Relaxed structures: MgVI4

In MgVI4, one Mg atom in 4 was replaced by Sc or Ba. All runs used one cell of 24 atoms, in which the atoms and the lattice relaxed.

MgVI4 (R-3m), spin-polarized, relaxed in rVV10:
{"group": "R-3m", "cell": {"a": 4.156, "c": 40.357}, "sites": [["I", "6c", 0, 0, 0.2059], ["I", "6c", 0, 0, 0.3755], ["Mg", "3a", 0, 0, 0], ["V", "3b", 0, 0, 0.5]]}

MgVI4 (R-3m), spin-polarized, relaxed in r2SCAN+rVV10:
{"group": "R-3m", "cell": {"a": 4.115, "c": 40.835}, "sites": [["I", "6c", 0, 0, 0.2054], ["I", "6c", 0, 0, 0.3745], ["Mg", "3a", 0, 0, 0], ["V", "3b", 0, 0, 0.5]]}

Sc substituting for Mg in MgVI4 (R-3m), 1 in 4, spin-polarized, relaxed in r2SCAN+D3(BJ):
{"group": "R-3m", "cell": {"a": 8.259, "c": 40.833}, "sites": [["I", "6c", 0, 0, 0.2052], ["I", "6c", 0, 0, 0.3743], ["I", "18h", 0, 0.5, 0.2053], ["I", "18h", 0.0037, 0.5019, 0.3746], ["Mg", "9e", 0, 0.5, 0], ["Sc", "3a", 0, 0, 0], ["V", "3b", 0, 0, 0.5], ["V", "9d", 0, 0.5, 0.5]]}

Sc substituting for Mg in MgVI4 (R-3m), 1 in 4, spin-polarized, relaxed in rVV10:
{"group": "R-3m", "cell": {"a": 8.339, "c": 40.239}, "sites": [["I", "6c", 0, 0, 0.2058], ["I", "6c", 0, 0, 0.3756], ["I", "18h", 0, 0.5, 0.2059], ["I", "18h", 0.0017, 0.5008, 0.3757], ["Mg", "9e", 0, 0.5, 0], ["Sc", "3a", 0, 0, 0], ["V", "3b", 0, 0, 0.5], ["V", "9d", 0, 0.5, 0.5]]}

Sc substituting for Mg in MgVI4 (R-3m), 1 in 4, spin-polarized, relaxed in r2SCAN+rVV10:
{"group": "R-3m", "cell": {"a": 8.256, "c": 40.741}, "sites": [["I", "6c", 0, 0, 0.2053], ["I", "6c", 0, 0, 0.3745], ["I", "18h", 0, 0.5, 0.2054], ["I", "18h", 0.0035, 0.5018, 0.3748], ["Mg", "9e", 0, 0.5, 0], ["Sc", "3a", 0, 0, 0], ["V", "3b", 0, 0, 0.5], ["V", "9d", 0, 0.5, 0.5]]}

Ba substituting for Mg in MgVI4 (R-3m), 1 in 4, spin-polarized, relaxed in r2SCAN+D3(BJ):
{"group": "R-3m", "cell": {"a": 8.456, "c": 41.203}, "sites": [["Ba", "3a", 0, 0, 0], ["I", "6c", 0, 0, 0.2034], ["I", "6c", 0, 0, 0.3733], ["I", "18h", 0.0006, 0.5003, 0.2043], ["I", "18h", 0.033, 0.5165, 0.3777], ["Mg", "9e", 0, 0.5, 0], ["V", "3b", 0, 0, 0.5], ["V", "9d", 0, 0.5, 0.5]]}

Ba substituting for Mg in MgVI4 (R-3m), 1 in 4, spin-polarized, relaxed in rVV10:
{"group": "R-3m", "cell": {"a": 8.52, "c": 40.563}, "sites": [["Ba", "3a", 0, 0, 0], ["I", "6c", 0, 0, 0.2037], ["I", "6c", 0, 0, 0.3746], ["I", "18h", 0.0009, 0.5005, 0.205], ["I", "18h", 0.0323, 0.5161, 0.3791], ["Mg", "9e", 0, 0.5, 0], ["V", "3b", 0, 0, 0.5], ["V", "9d", 0, 0.5, 0.5]]}

Ba substituting for Mg in MgVI4 (R-3m), 1 in 4, spin-polarized, relaxed in r2SCAN+rVV10:
{"group": "R-3m", "cell": {"a": 8.448, "c": 41.066}, "sites": [["Ba", "3a", 0, 0, 0], ["I", "6c", 0, 0, 0.2035], ["I", "6c", 0, 0, 0.3735], ["I", "18h", 0.0007, 0.5003, 0.2044], ["I", "18h", 0.0328, 0.5164, 0.3779], ["Mg", "9e", 0, 0.5, 0], ["V", "3b", 0, 0, 0.5], ["V", "9d", 0, 0.5, 0.5]]}
